Relaxed surfaces of GeFe2Co3 (Cmmm)

Miller indices refer to the conventional cell with roughly a = 4.0 Å, b = 12.0 Å, c = 2.9 Å. A slab's termination, or an adsorbate's site, needn't be the most stable one. Unless it was free, the lattice is the bulk crystal's, which may come from another functional.

A (010) slab (6 Co, 4 Fe and 2 Ge atoms, net moment 20.4 μB), relaxed in RPBE with the first 6 atoms held:
12
Lattice="2.9329 0 0 0 4.0583 0 0 0 24.3131" pbc="T T F"
Fe 0 0 5.81
Co 1.466 2.029 5.938
Co 1.466 0 7.827
Fe 0 2.029 7.819
Ge 0 0 9.88
Co 1.466 2.029 9.88
Co 1.466 0 11.935
Fe 0 2.029 11.919
Fe 0 0 13.948
Co 1.466 2.029 13.889
Co 1.466 0 15.889
Ge 0 2.029 16.025

A (010) slab with O added as an adsorbate (24 Co, 16 Fe, 8 Ge and 1 O atoms, net moment 81.6 μB), relaxed in RPBE with the first 24 atoms held:
49
Lattice="5.8657 4.0583 0 -5.8657 4.0583 0 0 0 24.3131" pbc="T T F"
Ge -2.933 2.029 5.776
Ge 0 2.029 5.776
Ge 2.933 2.029 5.776
Ge 0 6.088 5.776
Co -4.399 4.058 5.909
Co -1.466 4.058 5.909
Co 1.466 4.058 5.909
Co 4.399 4.058 5.909
Fe 0 0 7.853
Co -1.466 2.029 7.911
Co 1.466 2.029 7.911
Fe -2.933 4.058 7.853
Fe 0 4.058 7.853
Fe 2.933 4.058 7.853
Co -1.466 6.088 7.911
Co 1.466 6.088 7.911
Fe -2.933 2.029 9.88
Fe 0 2.029 9.88
Fe 2.933 2.029 9.88
Co -4.399 4.058 9.871
Co -1.466 4.058 9.871
Co 1.466 4.058 9.871
Co 4.399 4.058 9.871
Fe 0 6.088 9.88
Co -1.466 2.029 11.917
Co 1.466 2.032 11.918
Ge -2.931 4.058 11.933
Ge 0.002 4.058 11.926
Ge 2.931 4.058 11.926
Ge 5.864 4.058 11.933
Co -1.466 6.088 11.917
Co 1.466 6.084 11.918
Fe -2.942 2.04 13.991
Fe 0.009 2.018 13.991
Co -4.399 4.058 13.955
Co -1.454 4.058 13.972
Co 1.466 4.058 13.996
Co 4.387 4.058 13.972
Fe -2.942 6.077 13.991
Fe 0.009 6.098 13.991
Co -1.466 2.029 15.845
Co -1.466 6.088 15.845
Co 1.466 2.015 15.924
Co 1.466 6.101 15.924
Fe -2.819 4.058 16.036
Fe 0.01 4.058 15.983
Fe 2.923 4.058 15.983
Fe 5.752 4.058 16.036
O -4.399 4.058 17.054

A (010) slab with O added as an adsorbate (24 Co, 16 Fe, 8 Ge and 1 O atoms, net moment 81.3 μB), relaxed in RPBE with the first 24 atoms held:
49
Lattice="5.8657 4.0583 0 -5.8657 4.0583 0 0 0 24.3131" pbc="T T F"
Ge -2.933 2.029 5.776
Ge 0 2.029 5.776
Ge 2.933 2.029 5.776
Ge 0 6.088 5.776
Co -4.399 4.058 5.909
Co -1.466 4.058 5.909
Co 1.466 4.058 5.909
Co 4.399 4.058 5.909
Fe 0 0 7.853
Co -1.466 2.029 7.911
Co 1.466 2.029 7.911
Fe -2.933 4.058 7.853
Fe 0 4.058 7.853
Fe 2.933 4.058 7.853
Co -1.466 6.088 7.911
Co 1.466 6.088 7.911
Fe -2.933 2.029 9.88
Fe 0 2.029 9.88
Fe 2.933 2.029 9.88
Co -4.399 4.058 9.871
Co -1.466 4.058 9.871
Co 1.466 4.058 9.871
Co 4.399 4.058 9.871
Fe 0 6.088 9.88
Co -1.474 2.024 11.914
Co 1.466 2.029 11.912
Ge -2.933 4.054 11.935
Ge -0.003 4.052 11.93
Ge 2.935 4.052 11.93
Co -1.459 6.082 11.914
Co 1.466 6.082 11.922
Ge 0 8.112 11.935
Fe -0.001 2.01 13.971
Co -4.399 4.049 13.98
Co -1.471 4.047 13.982
Co 1.466 4.048 13.975
Co 4.404 4.047 13.982
Fe -2.932 6.069 13.971
Fe 0.011 6.081 14.001
Fe 2.922 6.081 14.001
Co -1.431 1.995 15.846
Co 1.466 2.078 15.848
Co -1.502 6.054 15.846
Co 1.466 5.998 15.926
Fe -0.013 4.04 15.978
Fe 2.946 4.04 15.978
Fe -2.899 4.027 16.076
Fe -0.034 8.085 16.076
O -4.399 3.478 17.107

A (010) slab (24 Co, 16 Fe and 8 Ge atoms, net moment 81.3 μB), relaxed in RPBE with the first 24 atoms held:
48
Lattice="5.8657 4.0583 0 -5.8657 4.0583 0 0 0 24.3131" pbc="T T F"
Ge -2.933 2.029 5.776
Ge 0 2.029 5.776
Ge 2.933 2.029 5.776
Ge 0 6.088 5.776
Co -4.399 4.058 5.909
Co -1.466 4.058 5.909
Co 1.466 4.058 5.909
Co 4.399 4.058 5.909
Fe 0 0 7.853
Co -1.466 2.029 7.911
Co 1.466 2.029 7.911
Fe -2.933 4.058 7.853
Fe 0 4.058 7.853
Fe 2.933 4.058 7.853
Co -1.466 6.088 7.911
Co 1.466 6.088 7.911
Fe -2.933 2.029 9.88
Fe 0 2.029 9.88
Fe 2.933 2.029 9.88
Co -4.399 4.058 9.871
Co -1.466 4.058 9.871
Co 1.466 4.058 9.871
Co 4.399 4.058 9.871
Fe 0 6.088 9.88
Ge 0 0.005 11.931
Co -1.466 2.034 11.915
Co 1.466 2.033 11.916
Ge -2.933 4.063 11.931
Ge 0 4.063 11.931
Ge 2.933 4.063 11.931
Co -1.466 6.092 11.915
Co 1.466 6.093 11.914
Fe -2.934 2.039 13.983
Fe -0.001 2.04 13.985
Fe 2.933 2.04 13.985
Co -4.399 4.069 13.98
Co -1.467 4.069 13.981
Co 1.466 4.068 13.982
Co 4.4 4.069 13.981
Fe 0.001 6.098 13.983
Co -1.468 2.042 15.864
Co 1.466 2.041 15.865
Co -1.464 6.1 15.864
Co 1.466 6.1 15.863
Fe 0.002 0.011 15.996
Fe -2.935 4.07 15.996
Fe 0 4.07 15.998
Fe 2.933 4.07 15.998
